Relaxed structures: amorphous Si42Te58

A learned potential made each cell by melting and quenching, and DFT then relaxed it at 0 K.

A cell of the glass, with its volume free (Si42Te58), relaxed in r2SCAN+rVV10:
100
Lattice="14.9882 0 0 0 14.9882 0 0 0 14.9882" pbc="T T T"
Si 0.011 5.755 0.079
Si 1.76 3.02 0.167
Si 7.584 5.245 0.394
Te 3.192 8.351 0.417
Te 3.595 12.368 0.762
Si 0.776 7.78 1.008
Si 3.936 3.257 1.076
Si 4.693 6.497 1.1
Te 13.615 13.114 1.139
Te 6.981 7.543 1.219
Si 2.888 14.708 1.336
Si 10.108 11.698 1.487
Te 5.002 1.087 1.681
Te 14.911 3.847 1.715
Si 0.058 11.131 1.72
Te 7.578 11.406 1.727
Te 11.319 9.472 1.89
Te 7.842 3.31 1.976
Te 11.441 5.207 2.281
Te 9.057 0.046 2.846
Si 2.076 11.86 2.762
Te 3.878 4.976 2.927
Si 13.519 10.033 3.023
Te 14.705 7.788 3.337
Si 10.416 13.012 3.383
Si 9.826 3.739 3.547
Si 12.701 13.495 3.487
Te 1.774 14.258 3.557
Te 13.031 0.983 3.918
Si 10.541 1.548 4.222
Si 7.448 11.195 4.266
Te 2.868 10.068 4.405
Te 6.64 8.852 4.814
Te 5.711 12.932 4.905
Te 13.718 11.684 4.989
Te 9.69 11.638 5.377
Te 5.783 2.793 5.49
Te 9.355 5.192 5.549
Te 2.042 2.274 5.858
Te 3.723 6.372 6.194
Si 4.025 11.522 6.176
Te 13.511 4.175 6.385
Te 10.169 1.215 6.662
Te 2.146 13.108 6.794
Si 3.827 3.793 7.022
Te 0.369 8.597 7.1
Te 7.955 8.606 7.191
Si 9.109 3.39 7.345
Te 14.058 0.02 7.384
Si 0.033 2.388 7.376
Si 6.763 3.209 7.727
Te 6.847 14.429 8.054
Te 11.581 7.427 8.324
Si 4.219 10.445 8.321
Si 4.677 6.847 8.439
Si 12.48 5.035 8.521
Si 5.944 8.792 8.707
Si 13.512 8.96 8.8
Si 2.155 9.276 8.776
Te 12.452 11.307 8.824
Si 2.699 14.005 9.105
Si 6.149 1.544 9.238
Te 6.274 5.109 9.361
Te 10.383 3.945 9.467
Si 0.354 14.287 9.456
Te 8.608 11.451 9.64
Si 0.377 2.823 9.691
Si 3.926 0.954 9.907
Si 3.795 12.097 10.013
Si 14.399 12.225 10.119
Te 2.823 3.239 10.222
Te 2.879 7.267 10.172
Si 7.441 13.518 10.288
Te 14.141 4.901 10.414
Si 0.895 10.431 10.389
Te 7.196 8.069 10.882
Te 11.076 14.826 10.952
Te 14.682 0.955 11.232
Te 14.315 8.627 11.173
Te 7.546 2.189 11.308
Si 5.494 12.938 11.345
Si 8.661 14.929 11.654
Si 7.943 10.315 11.761
Te 2.588 11.117 12.053
Te 4.29 14.978 12.255
Te 14.05 12.637 12.643
Te 6.065 11.278 13.147
Si 11.861 13.84 13.143
Te 1.572 4.765 13.32
Te 9.967 10.08 13.262
Te 9.203 5.761 13.522
Te 10.789 2.653 13.552
Te 12.807 6.568 14.103
Te 8.362 14.268 14.076
Si 10.183 12.493 14.197
Te 5.265 4.669 14.256
Te 1.407 0.644 14.502
Te 0.016 9.762 14.597
Te 12.472 0.781 14.726
Si 11.183 4.759 14.79

A cell of the glass, with its volume free (Si42Te58), relaxed in r2SCAN+rVV10:
100
Lattice="14.9752 0 0 0 14.9752 0 0 0 14.9752" pbc="T T T"
Si 2.838 5.959 0.093
Te 11.112 6.142 0.067
Te 0.999 14.868 0.151
Te 2.437 3.345 0.428
Te 13.24 2.546 0.638
Te 4.706 13.294 0.847
Te 1.036 7.496 0.915
Te 13.028 9.589 1.11
Te 6.834 5.699 1.387
Te 8.758 8.951 1.493
Te 8.583 13.073 1.478
Si 14.273 11.774 1.582
Si 12.182 4.554 1.76
Si 4.442 6.308 1.786
Si 2.513 13.938 1.968
Si 0.188 3.351 2.083
Te 6.331 2.342 2.289
Te 4.628 8.739 2.297
Te 9.823 1.381 2.453
Si 3.86 2.835 2.543
Si 6.411 13.252 2.737
Te 12.496 13.136 2.815
Si 6.983 7.815 2.883
Si 8.875 11.016 2.915
Te 1.409 11.914 3.079
Te 14.055 5.361 3.237
Si 2.775 0.884 3.344
Te 10.261 4.044 3.357
Si 6.313 0.328 3.818
Te 3.458 5.02 3.786
Te 0.542 1.752 4.047
Te 11.196 11.047 4.075
Te 11.187 6.982 4.157
Te 6.733 11.244 4.316
Te 10.298 0.098 4.837
Te 7.433 7.731 5.246
Te 14.771 8.571 5.194
Te 4.243 0.277 5.295
Si 7.933 0.57 5.501
Si 12.699 7.336 6.049
Te 7.794 2.978 6.306
Te 12.935 3.201 6.641
Te 3.691 8.275 6.647
Te 13.822 12.55 6.872
Te 3.052 12.131 7.015
Te 1.964 4.487 7.109
Si 13.981 10.039 7.086
Te 7.162 13.863 7.243
Te 1.352 0.65 7.432
Te 11.714 9.125 7.601
Si 12.749 5.565 7.655
Si 0.978 13.202 8.048
Te 10.227 5.904 8.102
Si 2.64 9.964 8.232
Si 2.768 6.584 8.251
Si 14.389 2.022 8.375
Te 9.116 2.237 8.611
Te 5.016 2.05 8.742
Si 0.431 9.523 8.816
Si 7.154 0.698 9.026
Si 0.634 3.87 9.199
Te 5.041 5.827 9.452
Te 7.586 9.246 9.476
Te 12.755 0.556 9.617
Si 14.227 5.733 9.558
Si 0.948 7.362 9.568
Te 9.365 12.897 10.124
Te 3.772 9.604 10.503
Si 10.383 6.005 10.61
Te 1.322 12.913 10.551
Si 0.012 10.769 10.743
Te 5.299 12.726 10.798
Si 7.462 11.375 10.89
Si 6.534 7.464 10.964
Si 1.974 3.495 11.092
Te 12.64 11.564 11.093
Si 4.836 1.512 11.185
Si 6.539 14.891 11.159
Te 11.434 3.861 11.474
Te 11.394 8.177 11.525
Si 3.953 4.765 11.559
Si 2.032 8.036 11.566
Te 2.409 1.08 11.66
Si 13.457 5.329 11.736
Te 8.156 5.649 11.683
Te 13.696 0.685 12.189
Si 0.701 9.598 12.657
Si 9.34 13.127 12.676
Te 5.508 3.328 12.865
Te 0.415 4.273 12.935
Si 3.413 6.616 12.861
Si 13.332 13.21 12.874
Te 8.084 0.314 13.11
Te 5.514 8.01 13.24
Si 12.753 6.951 13.284
Te 8.024 11.049 13.313
Te 2.097 11.272 13.905
Si 14.341 8.46 14.209
Te 11.264 13.291 14.328
Si 0.034 12.64 14.498

A cell of the glass, with its volume free (Si42Te58), relaxed in r2SCAN+rVV10:
100
Lattice="14.9157 0 0 0 14.9157 0 0 0 14.9157" pbc="T T T"
Si 2.521 0.097 0.142
Te 9.089 6.424 0.139
Te 13.035 6.255 0.169
Si 14.336 2.216 0.252
Si 11.724 10.886 0.567
Te 12.366 13.358 0.736
Te 8.614 2.179 0.902
Te 2.012 5.3 0.865
Te 4.116 13.483 1.346
Te 13.98 9.948 1.362
Te 4.054 8.802 1.529
Si 10.655 3.508 1.598
Te 1.144 1.294 1.887
Te 12.546 1.902 2.026
Te 9.748 10.092 1.951
Te 5.73 5.1 2.577
Si 12.61 6.334 2.845
Te 10.278 5.384 3.292
Si 12.906 8.704 3.282
Si 4.633 7.222 3.401
Te 10.19 14.029 3.527
Te 1.568 11.431 3.677
Te 14.34 5.068 4.048
Si 11.181 10.078 4
Te 6.567 13.308 4.053
Te 7.969 2.422 4.29
Te 6.132 9.119 4.264
Si 6.214 4.118 4.877
Te 2.703 6.723 4.915
Si 11.225 12.257 5.026
Te 10.194 8.354 5.527
Te 14.325 8.613 5.47
Si 8.552 13.959 5.457
Te 14.473 0.156 5.574
Si 0.001 11.219 5.647
Si 3.192 11.567 5.623
Te 4.416 13.784 5.737
Te 12.411 3.554 5.876
Si 13.276 12.872 6.047
Te 4.255 3.108 6.082
Te 7.471 5.791 6.246
Si 4.602 9.793 6.22
Si 8.56 1.181 6.437
Te 9.441 11.992 6.799
Si 3.818 7.706 6.944
Si 12.245 7.995 7.007
Te 10.694 1.758 7.563
Te 1.574 11.574 7.568
Te 12.394 5.612 7.807
Si 5.574 6.36 7.793
Si 14.705 0.211 8.113
Te 6.866 0.786 8.241
Si 4.992 4.158 8.266
Te 5.447 10.999 8.298
Te 1.893 7.713 8.59
Te 13.141 13.116 8.576
Te 2.27 0.053 8.691
Te 8.583 8.577 8.707
Te 13.954 2.362 9.243
Te 12.702 9.446 9.167
Si 6.815 3.061 9.325
Te 2.916 4.228 9.699
Te 8.96 4.371 9.669
Si 6.566 7.365 9.659
Si 5.231 9.228 10.122
Si 2.568 1.82 10.497
Te 9.309 12.552 10.465
Si 3.102 8.499 10.685
Si 8.707 10.099 10.732
Te 11.906 7.457 10.933
Te 4.969 13.729 11.027
Si 7.597 5.885 11.206
Si 0.419 2.257 11.405
Si 6.365 2.432 11.509
Te 12.508 0.012 11.79
Si 4.409 1.164 11.823
Si 6.565 10.187 11.773
Te 8.203 0.746 11.965
Te 14.912 4.695 12.044
Te 1.78 10.107 12.014
Te 13.209 11.109 11.978
Si 10.181 8.889 12.091
Te 3.372 6.49 12.258
Te 11.466 3.249 12.766
Si 8.611 7.325 12.775
Si 5.847 12.177 12.831
Te 6.381 4.461 12.941
Si 9.679 12.478 12.984
Si 14.468 0.898 13.13
Si 11.168 10.649 13.246
Te 1.071 13.79 13.39
Si 9.831 1.49 13.727
Te 6.616 8.58 13.713
Si 10.993 14.302 13.718
Te 3.751 2.063 14.081
Te 3.747 11.589 14.182
Te 2.131 7.88 14.318
Te 7.625 12.679 14.54
Si 14.898 4.459 14.586
Si 10.956 4.812 14.644

A cell of the glass, with its volume free (Si42Te58), relaxed in r2SCAN+rVV10:
100
Lattice="14.9206 0 0 0 14.9206 0 0 0 14.9206" pbc="T T T"
Si 10.432 9.248 0.562
Te 14.745 12.686 0.584
Te 12.524 7.763 0.757
Si 4.195 1.737 1.21
Si 11.257 0.093 1.532
Te 9.596 1.95 1.481
Te 5.775 14.694 1.515
Si 4.315 5.333 1.586
Te 1.749 1.531 1.866
Si 10.616 12.729 1.879
Si 1.828 8.271 2.047
Te 1.766 5.679 2.073
Te 5.671 7.372 2.125
Te 4.373 11.211 2.144
Te 8.26 12.385 2.46
Te 8.93 9.337 2.611
Te 9.207 6.396 2.742
Te 5.209 3.364 2.871
Te 13.135 0.785 3.019
Si 3.868 8.911 2.974
Si 14.053 13.342 2.964
Te 14.868 9.206 3.387
Te 12.151 11.838 3.69
Te 12.944 4.357 4.097
Te 9.005 2.335 4.172
Te 1.103 13.172 4.507
Te 2.371 4.912 4.941
Si 10.653 4.059 5.134
Si 9.83 6.268 5.145
Si 1.173 8.71 5.538
Te 3.692 9.027 5.478
Te 5.089 0.196 5.562
Te 5.937 5.968 5.949
Te 11.708 7.798 5.957
Te 4.586 12.394 5.964
Te 0.605 1.775 6.145
Si 13.391 5.905 6.062
Si 0.762 6.484 6.108
Te 9.037 13.654 6.064
Si 14.355 14.317 6.249
Te 8.157 9.389 6.277
Si 8.147 6.866 6.724
Si 7.186 0.15 6.966
Te 7.355 2.68 7.056
Si 11.171 3.333 7.285
Te 11.684 0.882 7.483
Te 0.438 10.172 7.459
Te 3.426 3.632 7.693
Te 11.765 11.354 7.652
Si 13.024 4.587 7.989
Si 14.618 2.86 8.243
Si 4.839 5.725 8.227
Si 9.506 12.358 8.201
Si 7.699 10.852 8.289
Si 5.716 12.138 8.253
Te 0.835 13.546 8.337
Si 1.24 6.464 8.403
Si 9.232 3.552 8.507
Si 8.514 5.756 8.781
Te 3.39 7.615 9.032
Te 14.35 8.095 9.111
Si 1.395 4.214 9.177
Te 6.433 14.346 9.231
Si 13.17 1.456 9.46
Si 12.295 12.484 9.858
Si 13.91 14.186 9.922
Te 10.368 6.859 10.054
Te 4.151 11.441 10.107
Si 12.207 5.114 10.154
Te 6.42 5.478 10.173
Te 7.789 9.558 10.421
Te 10.008 13.317 10.486
Te 9.378 2.348 10.707
Si 11.871 2.865 10.928
Te 2.239 0.468 11.138
Te 1.841 4.549 11.645
Te 13.041 10.869 11.645
Si 6.055 10.882 11.703
Te 0.812 11.512 11.771
Si 0.221 14.006 11.891
Te 13.395 6.498 11.997
Te 5.926 1.241 12.644
Si 2.155 2.309 12.848
Te 7.387 12.531 13.154
Si 12.06 2.878 13.3
Te 5.243 9.111 13.29
Te 9.415 8.083 13.468
Te 3.289 12.888 13.635
Si 11.471 6.653 13.661
Te 11.81 0.292 13.817
Si 4.237 2.584 13.931
Te 10.185 4.497 13.88
Si 5.56 14.027 13.991
Si 14.383 14.69 14.037
Te 4.806 5.046 14.058
Si 0.589 1.801 14.553
Te 1.597 9.184 14.639
Te 11.007 11.529 14.619
Si 3.747 10.602 14.7
Te 13.877 3.69 14.827

A cell of the glass, with its volume free (Si42Te58), relaxed in r2SCAN+rVV10:
100
Lattice="14.9419 0 0 0 14.9419 0 0 0 14.9419" pbc="T T T"
Si 10.225 0.267 0.265
Te 9.287 11.484 0.412
Si 14.006 13.528 0.515
Si 1.712 4.727 0.607
Te 3.872 3.436 1.023
Te 13.124 7.226 1.046
Te 1.528 14.235 0.971
Te 8.475 3.668 1.195
Si 13.633 11.274 1.299
Te 2.018 7.079 1.5
Si 7.403 12.753 1.451
Te 12.328 0.054 1.771
Te 9.03 8.044 1.804
Si 10.768 4.368 1.927
Te 8.255 0.126 1.954
Te 0.187 3.313 2.077
Te 5.451 9.283 2.164
Te 0.993 10.728 2.283
Si 11.066 6.646 2.431
Si 14.827 7.221 2.899
Te 11.851 10.787 3.025
Si 7.098 7.83 3.428
Te 6.26 11.651 3.441
Si 14.707 5.077 3.83
Te 6.101 5.526 3.872
Te 11.071 2.992 4.033
Si 0.327 9.167 4.195
Te 2.845 13.848 4.67
Si 12.648 4.721 4.92
Te 11.557 7.003 4.867
Si 13.474 10.489 4.952
Te 14.75 1.514 5.368
Te 14.249 12.879 5.388
Te 1.605 4.974 5.537
Si 2.055 8.321 5.627
Te 7.511 13.7 5.69
Te 7.592 8.545 5.801
Te 7.679 1.569 6.008
Si 2.142 0.829 6.143
Te 3.871 2.662 6.075
Si 6.93 6.125 6.173
Te 3.892 10.068 6.236
Te 10.317 11.684 6.631
Si 3.518 12.491 6.699
Te 11.111 0.578 6.753
Te 8.963 4.801 6.876
Si 12.259 13.263 6.914
Te 12.3 9.76 7.079
Si 5.485 1.126 7.273
Si 5.466 13.718 7.262
Si 13.281 1.675 7.428
Te 12.8 4.359 7.479
Si 0.281 5.586 7.583
Te 0.336 8.11 7.683
Te 5.454 5.513 8.165
Te 2.127 0.44 8.598
Si 2.205 12.885 8.622
Si 7.816 5.064 9.104
Si 13.137 13.188 9.12
Te 7.664 10.732 9.251
Te 1.341 4.396 9.511
Te 0.181 11.653 9.474
Si 5.692 13.801 9.608
Te 10.491 7.622 9.722
Te 13.617 0.711 9.785
Te 5.69 1.398 9.793
Te 9.077 3.087 10.134
Si 3.712 12.782 10.407
Te 11.445 11.802 10.455
Si 8.25 6.827 10.579
Te 4.37 8.598 10.565
Si 6.899 8.809 10.782
Si 7.232 12.635 10.898
Te 12.605 4.116 11.285
Si 14.872 5.228 11.541
Si 11.846 6.542 11.556
Te 14.103 7.673 11.572
Si 4.074 10.835 11.691
Te 8.782 14.383 11.878
Te 3.499 4.905 12.123
Te 2.86 14.516 12.1
Si 8.609 3.416 12.61
Si 6.123 11.516 12.626
Si 8.389 5.791 12.74
Si 11.993 12.282 12.862
Te 13.98 13.76 12.947
Te 0.377 2.038 13.134
Te 7.716 9.613 13.06
Si 1.306 4.262 13.235
Te 6.485 2.225 13.338
Te 2.384 10.58 13.587
Te 10.447 6.954 13.658
Si 10.076 13.331 13.788
Si 5.097 4.238 13.928
Te 6.371 6.433 14.112
Te 12.585 10.17 14.146
Si 2.791 12.994 14.09
Si 9.965 2.561 14.383
Te 5.57 13.242 14.457
Te 12.177 3.633 14.914

A cell of the glass, with its volume free (Si42Te58), relaxed in r2SCAN+rVV10:
100
Lattice="14.9015 0 0 0 14.9015 0 0 0 14.9015" pbc="T T T"
Te 12.885 7.406 0.291
Te 2.699 14.142 0.441
Te 13.034 1.168 0.699
Te 6.163 1.402 0.768
Si 4.038 11.887 0.796
Te 11.893 10.817 0.851
Si 9.448 10.143 0.96
Te 0.134 12.163 1.075
Te 9.37 14.056 1.134
Si 7.979 11.918 1.54
Te 1.804 6.226 1.842
Te 0.461 2.038 1.964
Si 13.489 13.9 1.959
Si 11.429 12.813 2.312
Te 5.488 7.901 2.403
Te 3.477 4.162 2.701
Te 7.717 4.662 2.936
Te 9.656 8.61 2.937
Te 0.211 9.133 3.226
Te 4.281 11.884 3.301
Si 6.753 11.378 3.491
Si 14.617 0.226 3.582
Te 10.312 4.026 3.61
Si 7.331 9.076 3.674
Si 0.617 6.728 4.023
Te 9.506 0.435 4.273
Te 13.871 4.855 4.406
Si 10.813 13.12 4.606
Te 5.418 1.255 4.722
Te 1.518 13.771 4.727
Si 6.417 3.622 4.839
Si 5.059 7.305 4.808
Si 4.495 4.992 4.87
Te 13.37 10.566 4.865
Te 13.166 1.337 5.297
Si 7.217 12.453 5.493
Si 7.381 14.785 5.54
Te 3.307 8.727 5.928
Si 14.561 12.58 5.93
Si 1.8 6.737 6.042
Te 7.2 8.029 5.954
Te 9.493 11.487 6.035
Si 12.585 13.892 6.003
Si 10.03 4.537 6.093
Te 10.926 6.857 6.563
Si 13.257 5.829 6.654
Te 2.996 4.654 6.851
Te 7.679 4.124 6.952
Te 5.55 11.866 7.276
Te 0.01 7.499 7.603
Te 11.051 2.838 7.703
Te 7.719 0.418 7.979
Te 0.598 12.361 8.248
Si 12.989 4.282 8.401
Te 11.743 13.927 8.361
Te 12.319 9.643 9.007
Si 7.006 13.101 8.958
Te 0.182 3.058 9.075
Si 13.175 12.019 9.217
Te 5.148 8.309 9.335
Te 8.855 11.551 9.749
Te 3.373 0.907 10.148
Te 12.369 5.996 10.129
Te 5.932 4.316 10.387
Te 9.055 7.424 10.383
Te 1.238 9.552 10.469
Te 9.06 1.799 10.832
Si 6.04 13.327 11.106
Si 3.393 8.57 11.171
Si 6.756 7.962 11.271
Te 3.825 12.152 11.321
Si 14.567 2.462 11.495
Te 12.449 1.043 11.64
Si 12.414 9.686 11.577
Te 12.941 12.191 11.723
Si 5.326 0.58 11.766
Si 6.833 2.443 11.799
Si 7.683 11.877 11.986
Si 1.663 1.263 12.053
Si 5.568 6.051 12.184
Si 11.973 4.844 12.31
Te 3.043 6.383 12.324
Si 10.409 8.513 12.305
Si 10.768 2.807 12.392
Si 4.454 10.056 12.647
Te 14.389 8.522 12.731
Si 6.824 9.797 12.745
Te 9.644 12.951 13.248
Te 0.876 14.03 13.22
Te 14.25 4.24 13.284
Si 11.172 6.687 13.575
Te 2.894 2.788 13.651
Si 8.724 8.98 13.948
Si 4.416 0.78 13.962
Si 7.219 3.04 14.055
Te 5.713 5.019 14.484
Te 8.832 6.486 14.529
Te 9.715 2.898 14.734
Te 2.994 9.857 14.713
Te 6.237 12.546 14.7
